Relaxed crystal structures

Y12Co35GaB24 (Cmmm), relaxed in r2SCAN:
{"group": "Cmmm", "cell": {"a": 10.087, "b": 17.423, "c": 8.876}, "sites": [["Ga", "2a", 0, 0, 0], ["Co", "2b", 0.5, 0, 0], ["Co", "4e", 0.25, 0.25, 0], ["Co", "4k", 0, 0, 0.3379], ["Co", "4l", 0, 0.5, 0.3348], ["Co", "8m", 0.25, 0.25, 0.3317], ["Co", "8p", 0.124, 0.1235, 0], ["Co", "8p", 0.3745, 0.1249, 0], ["Co", "16r", 0.1263, 0.1254, 0.3359], ["Co", "16r", 0.3752, 0.1253, 0.3339], ["Y", "8o", 0.2559, 0, 0.1699], ["Y", "4h", 0.2496, 0, 0.5], ["Y", "8n", 0, 0.2505, 0.1669], ["Y", "4j", 0, 0.25, 0.5], ["B", "8n", 0, 0.089, 0.1773], ["B", "4j", 0, 0.0837, 0.5], ["B", "8n", 0, 0.4166, 0.1671], ["B", "4j", 0, 0.4167, 0.5], ["B", "16r", 0.2513, 0.1665, 0.167], ["B", "8q", 0.252, 0.1679, 0.5]]}

Y12Co35AuB24 (Cmmm), relaxed in r2SCAN:
{"group": "Cmmm", "cell": {"a": 10.101, "b": 17.493, "c": 8.867}, "sites": [["Au", "2a", 0, 0, 0], ["Co", "2b", 0.5, 0, 0], ["Co", "4e", 0.25, 0.25, 0], ["Co", "4k", 0, 0, 0.3321], ["Co", "4l", 0, 0.5, 0.3353], ["Co", "8m", 0.25, 0.25, 0.3339], ["Co", "8p", 0.1261, 0.1277, 0], ["Co", "8p", 0.375, 0.1251, 0], ["Co", "16r", 0.1262, 0.1254, 0.3359], ["Co", "16r", 0.3755, 0.1252, 0.3344], ["Y", "8o", 0.258, 0, 0.1692], ["Y", "4h", 0.2476, 0, 0.5], ["Y", "8n", 0, 0.2516, 0.1673], ["Y", "4j", 0, 0.2496, 0.5], ["B", "8n", 0, 0.0923, 0.1745], ["B", "4j", 0, 0.0828, 0.5], ["B", "8n", 0, 0.4164, 0.1672], ["B", "4j", 0, 0.4167, 0.5], ["B", "16r", 0.251, 0.1671, 0.1679], ["B", "8q", 0.2517, 0.1674, 0.5]]}

Y12MgCo35B24 (Cmmm), relaxed in r2SCAN:
{"group": "Cmmm", "cell": {"a": 10.085, "b": 17.482, "c": 8.878}, "sites": [["Mg", "2a", 0, 0, 0], ["Co", "2b", 0.5, 0, 0], ["Co", "4e", 0.25, 0.25, 0], ["Co", "4k", 0, 0, 0.3345], ["Co", "4l", 0, 0.5, 0.3351], ["Co", "8m", 0.25, 0.25, 0.332], ["Co", "8p", 0.1226, 0.126, 0], ["Co", "8p", 0.374, 0.1248, 0], ["Co", "16r", 0.1264, 0.1257, 0.337], ["Co", "16r", 0.3751, 0.1252, 0.3343], ["Y", "8o", 0.2573, 0, 0.1704], ["Y", "4h", 0.248, 0, 0.5], ["Y", "8n", 0, 0.2518, 0.1677], ["Y", "4j", 0, 0.2498, 0.5], ["B", "8n", 0, 0.0914, 0.1787], ["B", "4j", 0, 0.0828, 0.5], ["B", "8n", 0, 0.4166, 0.167], ["B", "4j", 0, 0.4167, 0.5], ["B", "16r", 0.2507, 0.1668, 0.1675], ["B", "8q", 0.2522, 0.1681, 0.5]]}

Y11ScCo35GaB24 (Cm), relaxed in r2SCAN:
{"group": "Cm", "cell": {"a": 10.07, "b": 17.393, "c": 8.859, "beta": 90.03}, "sites": [["Ga", "2a", 0.0041, 0, 0.0068], ["Sc", "2a", 0.2628, 0, 0.169], ["Y", "2a", 0.7438, 0, 0.1699], ["Y", "2a", 0.2552, 0, 0.8315], ["Y", "2a", 0.7456, 0, 0.8306], ["Y", "2a", 0.2491, 0, 0.4972], ["Y", "2a", 0.7503, 0, 0.4999], ["Y", "4b", -0.0001, 0.2508, 0.1669], ["Y", "4b", 0.0001, 0.2502, 0.8335], ["Y", "4b", 0.0001, 0.2499, 0.4999], ["Co", "2a", 0.4983, 0, 0.0012], ["Co", "2a", 0.0012, 0, 0.3348], ["Co", "2a", 0.0002, 0, 0.661], ["Co", "2a", 0.498, 0, 0.3334], ["Co", "2a", 0.4999, 0, 0.6653], ["Co", "4b", 0.2501, 0.2498, 0.0003], ["Co", "4b", 0.25, 0.2498, 0.3316], ["Co", "4b", 0.25, 0.2498, 0.6686], ["Co", "4b", 0.125, 0.1225, 0.0027], ["Co", "4b", 0.8763, 0.1233, -0.0004], ["Co", "4b", 0.3736, 0.1239, 0.0015], ["Co", "4b", 0.6253, 0.1248, 0], ["Co", "4b", 0.1273, 0.1244, 0.3338], ["Co", "4b", 0.8736, 0.1255, 0.3367], ["Co", "4b", 0.1263, 0.1251, 0.664], ["Co", "4b", 0.8741, 0.1253, 0.6644], ["Co", "4b", 0.3742, 0.1242, 0.3324], ["Co", "4b", 0.6245, 0.1252, 0.334], ["Co", "4b", 0.375, 0.1251, 0.6662], ["Co", "4b", 0.6246, 0.1252, 0.6663], ["B", "4b", -0.0007, 0.09, 0.1777], ["B", "4b", 0.0006, 0.0879, 0.8236], ["B", "4b", 0.0003, 0.0836, 0.4992], ["B", "4b", 0.499, 0.083, 0.167], ["B", "4b", 0.4998, 0.0833, 0.8333], ["B", "4b", 0.4997, 0.0832, 0.4998], ["B", "4b", 0.2513, 0.1658, 0.167], ["B", "4b", 0.7486, 0.1666, 0.167], ["B", "4b", 0.251, 0.1662, 0.8336], ["B", "4b", 0.7487, 0.1666, 0.8331], ["B", "4b", 0.2519, 0.1676, 0.4997], ["B", "4b", 0.7478, 0.168, 0.5004]]}

CeY11Co35GaB24 (Amm2), relaxed in r2SCAN:
{"group": "Amm2", "cell": {"a": 8.877, "b": 17.434, "c": 10.095}, "sites": [["Ga", "2a", 0, 0, 0.0004], ["Ce", "2b", 0.5, 0, 0.2494], ["Y", "2b", 0.5, 0, 0.7503], ["Y", "4c", 0.171, 0, 0.256], ["Y", "4c", 0.1697, 0, 0.7439], ["Y", "8f", 0.1666, 0.2505, 0], ["Y", "4e", 0.5, 0.2499, 0], ["Co", "2a", 0, 0, 0.4997], ["Co", "4c", 0.3381, 0, 0.0003], ["Co", "4c", 0.3352, 0, 0.4997], ["Co", "4d", 0, 0.25, 0.25], ["Co", "8f", 0.331, 0.2501, 0.25], ["Co", "4d", 0, 0.1233, 0.1242], ["Co", "4d", 0, 0.1234, 0.876], ["Co", "4d", 0, 0.1248, 0.3743], ["Co", "4d", 0, 0.1249, 0.6254], ["Co", "8f", 0.3361, 0.1252, 0.1264], ["Co", "8f", 0.3355, 0.1254, 0.8735], ["Co", "8f", 0.3343, 0.1251, 0.375], ["Co", "8f", 0.3334, 0.1254, 0.6249], ["B", "8f", 0.1772, 0.0891, -0.0001], ["B", "4e", 0.5, 0.0843, -0.0017], ["B", "8f", 0.167, 0.0834, 0.5], ["B", "4e", 0.5, 0.084, 0.5018], ["B", "8f", 0.1668, 0.1665, 0.2514], ["B", "8f", 0.1665, 0.1665, 0.7487], ["B", "4e", 0.5, 0.169, 0.2519], ["B", "4e", 0.5, 0.1679, 0.7479]]}

Y12Co35AlB24 (Cmmm), relaxed in r2SCAN:
{"group": "Cmmm", "cell": {"a": 10.085, "b": 17.423, "c": 8.873}, "sites": [["Al", "2a", 0, 0, 0], ["Co", "2b", 0.5, 0, 0], ["Co", "4e", 0.25, 0.25, 0], ["Co", "4k", 0, 0, 0.3352], ["Co", "4l", 0, 0.5, 0.335], ["Co", "8m", 0.25, 0.25, 0.3317], ["Co", "8p", 0.1243, 0.123, 0], ["Co", "8p", 0.3748, 0.125, 0], ["Co", "16r", 0.1263, 0.1253, 0.3356], ["Co", "16r", 0.3754, 0.1253, 0.3342], ["Y", "8o", 0.2566, 0, 0.1699], ["Y", "4h", 0.2487, 0, 0.5], ["Y", "8n", 0, 0.2506, 0.1669], ["Y", "4j", 0, 0.2497, 0.5], ["B", "8n", 0, 0.0889, 0.1763], ["B", "4j", 0, 0.0832, 0.5], ["B", "8n", 0, 0.4164, 0.1672], ["B", "4j", 0, 0.4166, 0.5], ["B", "16r", 0.2512, 0.1664, 0.167], ["B", "8q", 0.2515, 0.1678, 0.5]]}

Y12Co35PdB24 (Cmmm), relaxed in r2SCAN:
{"group": "Cmmm", "cell": {"a": 10.083, "b": 17.487, "c": 8.852}, "sites": [["Pd", "2a", 0, 0, 0], ["Co", "2b", 0.5, 0, 0], ["Co", "4e", 0.25, 0.25, 0], ["Co", "4k", 0, 0, 0.3315], ["Co", "4l", 0, 0.5, 0.3346], ["Co", "8m", 0.25, 0.25, 0.3337], ["Co", "8p", 0.1255, 0.1272, 0], ["Co", "8p", 0.3748, 0.1248, 0], ["Co", "16r", 0.1258, 0.1251, 0.3352], ["Co", "16r", 0.3751, 0.1248, 0.3339], ["Y", "8o", 0.2549, 0, 0.1681], ["Y", "4h", 0.2484, 0, 0.5], ["Y", "8n", 0, 0.2513, 0.1672], ["Y", "4j", 0, 0.2497, 0.5], ["B", "8n", 0, 0.09, 0.1725], ["B", "4j", 0, 0.0828, 0.5], ["B", "8n", 0, 0.4166, 0.1669], ["B", "4j", 0, 0.4167, 0.5], ["B", "16r", 0.2507, 0.167, 0.1674], ["B", "8q", 0.2514, 0.1673, 0.5]]}

Y12Co35AgB24 (Cmmm), relaxed in r2SCAN:
{"group": "Cmmm", "cell": {"a": 10.089, "b": 17.484, "c": 8.871}, "sites": [["Ag", "2a", 0, 0, 0], ["Co", "2b", 0.5, 0, 0], ["Co", "4e", 0.25, 0.25, 0], ["Co", "4k", 0, 0, 0.3347], ["Co", "4l", 0, 0.5, 0.3352], ["Co", "8m", 0.25, 0.25, 0.3334], ["Co", "8p", 0.125, 0.1272, 0], ["Co", "8p", 0.3746, 0.1247, 0], ["Co", "16r", 0.1262, 0.1251, 0.3359], ["Co", "16r", 0.3752, 0.1249, 0.3342], ["Y", "8o", 0.257, 0, 0.1694], ["Y", "4h", 0.248, 0, 0.5], ["Y", "8n", 0, 0.2516, 0.1674], ["Y", "4j", 0, 0.2496, 0.5], ["B", "8n", 0, 0.0917, 0.1755], ["B", "4j", 0, 0.0824, 0.5], ["B", "8n", 0, 0.4166, 0.1671], ["B", "4j", 0, 0.4166, 0.5], ["B", "16r", 0.251, 0.167, 0.1678], ["B", "8q", 0.2517, 0.1676, 0.5]]}

Y12Co35PtB24 (Cmmm), relaxed in r2SCAN:
{"group": "Cmmm", "cell": {"a": 10.087, "b": 17.491, "c": 8.853}, "sites": [["Pt", "2a", 0, 0, 0], ["Co", "2b", 0.5, 0, 0], ["Co", "4e", 0.25, 0.25, 0], ["Co", "4k", 0, 0, 0.331], ["Co", "4l", 0, 0.5, 0.3347], ["Co", "8m", 0.25, 0.25, 0.3339], ["Co", "8p", 0.1259, 0.1275, 0], ["Co", "8p", 0.3749, 0.1248, 0], ["Co", "16r", 0.1257, 0.1252, 0.3355], ["Co", "16r", 0.3751, 0.1248, 0.3339], ["Y", "8o", 0.2553, 0, 0.1682], ["Y", "4h", 0.2482, 0, 0.5], ["Y", "8n", 0, 0.2511, 0.1672], ["Y", "4j", 0, 0.2499, 0.5], ["B", "8n", 0, 0.0897, 0.1724], ["B", "4j", 0, 0.0827, 0.5], ["B", "8n", 0, 0.4166, 0.167], ["B", "4j", 0, 0.4167, 0.5], ["B", "16r", 0.2507, 0.1671, 0.1675], ["B", "8q", 0.2514, 0.1672, 0.5]]}

Y12NbCo35B24 (Cmmm), relaxed in r2SCAN:
{"group": "Cmmm", "cell": {"a": 10.119, "b": 17.514, "c": 8.877}, "sites": [["Nb", "2a", 0, 0, 0], ["Co", "2b", 0.5, 0, 0], ["Co", "4e", 0.25, 0.25, 0], ["Co", "4k", 0, 0, 0.3321], ["Co", "4l", 0, 0.5, 0.3356], ["Co", "8m", 0.25, 0.25, 0.3332], ["Co", "8p", 0.1291, 0.1253, 0], ["Co", "8p", 0.3753, 0.1253, 0], ["Co", "16r", 0.1265, 0.1257, 0.3382], ["Co", "16r", 0.3755, 0.1255, 0.3347], ["Y", "8o", 0.262, 0, 0.1713], ["Y", "4h", 0.2468, 0, 0.5], ["Y", "8n", 0, 0.2503, 0.1667], ["Y", "4j", 0, 0.2499, 0.5], ["B", "8n", 0, 0.0902, 0.1788], ["B", "4j", 0, 0.0828, 0.5], ["B", "8n", 0, 0.4154, 0.1669], ["B", "4j", 0, 0.4166, 0.5], ["B", "16r", 0.2501, 0.1673, 0.1674], ["B", "8q", 0.2524, 0.1679, 0.5]]}

CeY11Co35GaB24 (Cm), relaxed in r2SCAN:
{"group": "Cm", "cell": {"a": 10.095, "b": 17.436, "c": 8.877, "beta": 89.98}, "sites": [["Ga", "2a", -0.0024, 0, -0.0015], ["Ce", "2a", 0.2565, 0, 0.1717], ["Y", "2a", 0.744, 0, 0.17], ["Y", "2a", 0.2552, 0, 0.8315], ["Y", "2a", 0.7433, 0, 0.8297], ["Y", "2a", 0.2496, 0, 0.4993], ["Y", "2a", 0.7507, 0, 0.5002], ["Y", "4b", 0.0001, 0.2504, 0.1668], ["Y", "4b", 0, 0.2506, 0.8329], ["Y", "4b", 0, 0.2499, 0.5001], ["Co", "2a", 0.4994, 0, 0.0008], ["Co", "2a", 0.0008, 0, 0.3374], ["Co", "2a", 0.0003, 0, 0.6625], ["Co", "2a", 0.4997, 0, 0.3346], ["Co", "2a", 0.4995, 0, 0.6651], ["Co", "4b", 0.2499, 0.2501, -0.0007], ["Co", "4b", 0.2501, 0.2501, 0.3323], ["Co", "4b", 0.25, 0.25, 0.6682], ["Co", "4b", 0.1242, 0.1232, 0.0004], ["Co", "4b", 0.8757, 0.1236, -0.0006], ["Co", "4b", 0.3743, 0.1247, 0.0005], ["Co", "4b", 0.6256, 0.125, -0.0007], ["Co", "4b", 0.1265, 0.1253, 0.3354], ["Co", "4b", 0.8737, 0.1253, 0.3361], ["Co", "4b", 0.1265, 0.1253, 0.6639], ["Co", "4b", 0.8738, 0.1254, 0.6641], ["Co", "4b", 0.3751, 0.1251, 0.3334], ["Co", "4b", 0.625, 0.1253, 0.3347], ["Co", "4b", 0.375, 0.1251, 0.6661], ["Co", "4b", 0.6247, 0.1253, 0.6659], ["B", "4b", 0.9989, 0.089, 0.1767], ["B", "4b", 0, 0.0893, 0.8225], ["B", "4b", 0, 0.0837, 0.5001], ["B", "4b", 0.5022, 0.0842, 0.1671], ["B", "4b", 0.4999, 0.0834, 0.8329], ["B", "4b", 0.5, 0.0834, 0.5001], ["B", "4b", 0.2514, 0.1679, 0.1668], ["B", "4b", 0.7487, 0.1665, 0.1669], ["B", "4b", 0.2514, 0.1666, 0.833], ["B", "4b", 0.7486, 0.1665, 0.8325], ["B", "4b", 0.252, 0.1679, 0.4999], ["B", "4b", 0.7482, 0.1678, 0.5004]]}

CeY11Co35GaB24 (Amm2), relaxed in r2SCAN:
{"group": "Amm2", "cell": {"a": 8.878, "b": 10.093, "c": 17.435}, "sites": [["Ga", "2a", 0, 0, 0.0001], ["Ce", "2b", 0.5, 0, 0.2498], ["Y", "2b", 0.5, 0, 0.7501], ["Y", "8f", 0.1697, 0.2561, 0], ["Y", "4e", 0.5, 0.2497, 0], ["Y", "4c", 0.1678, 0, 0.2505], ["Y", "4c", 0.1667, 0, 0.7495], ["Co", "2a", 0, 0, 0.5], ["Co", "4c", 0.3375, 0, -0.0001], ["Co", "4c", 0.3343, 0, 0.5001], ["Co", "4d", 0, 0.2497, 0.25], ["Co", "8f", 0.3321, 0.2495, 0.25], ["Co", "4d", 0, 0.124, 0.1236], ["Co", "4d", 0, 0.1241, 0.8766], ["Co", "4d", 0, 0.3745, 0.125], ["Co", "4d", 0, 0.3746, 0.8749], ["Co", "8f", 0.3361, 0.1261, 0.1256], ["Co", "8f", 0.3354, 0.1262, 0.8747], ["Co", "8f", 0.3335, 0.3753, 0.1253], ["Co", "8f", 0.3344, 0.3754, 0.8745], ["B", "4c", 0.1772, 0, 0.0888], ["B", "4c", 0.1768, 0, 0.911], ["B", "2b", 0.5, 0, 0.0825], ["B", "2b", 0.5, 0, 0.9162], ["B", "4c", 0.167, 0, 0.4166], ["B", "4c", 0.1667, 0, 0.5835], ["B", "2b", 0.5, 0, 0.4179], ["B", "2b", 0.5, 0, 0.5833], ["B", "8f", 0.1669, 0.2515, 0.1665], ["B", "8f", 0.167, 0.2513, 0.8335], ["B", "4e", 0.5, 0.2538, 0.1672], ["B", "4e", 0.5, 0.2501, 0.8328]]}
